Relaxed structures from a DFT study of a free-standing 1.91 nm thick (100) film of TiN (Fm-3m); 9 atomic layers

They can include metastable forms, forms that only their symmetry keeps from distorting, and reference structures, such as a clean host or a free molecule. Many lattices were held, and may come from another functional.

A film (9 N and 9 Ti atoms), relaxed in PBEsol:
18
Lattice="2.9943 0 0 0 2.9943 0 0 0 31.9" pbc="T T F"
N 1.497 1.497 7.498
Ti 0 0 7.669
N 0 0 9.633
Ti 1.497 1.497 9.671
Ti 0 0 11.723
N 1.497 1.497 11.771
N 0 0 13.836
Ti 1.497 1.497 13.87
Ti 0 0 15.95
N 1.497 1.497 15.95
Ti 1.497 1.497 18.03
N 0 0 18.064
N 1.497 1.497 20.129
Ti 0 0 20.177
Ti 1.497 1.497 22.229
N 0 0 22.267
Ti 0 0 24.231
N 1.497 1.497 24.402

A film (9 N and 9 Ti atoms), relaxed in r2SCAN:
18
Lattice="2.9943 0 0 0 2.9943 0 0 0 31.9" pbc="T T F"
N 1.497 1.497 7.419
Ti 0 0 7.594
N 0 0 9.58
Ti 1.497 1.497 9.613
Ti 0 0 11.683
N 1.497 1.497 11.733
N 0 0 13.817
Ti 1.497 1.497 13.858
Ti 0 0 15.95
N 1.497 1.497 15.95
Ti 1.497 1.497 18.042
N 0 0 18.083
Ti 0 0 20.217
N 1.497 1.497 20.167
N 0 0 22.32
Ti 1.497 1.497 22.287
Ti 0 0 24.306
N 1.497 1.497 24.481
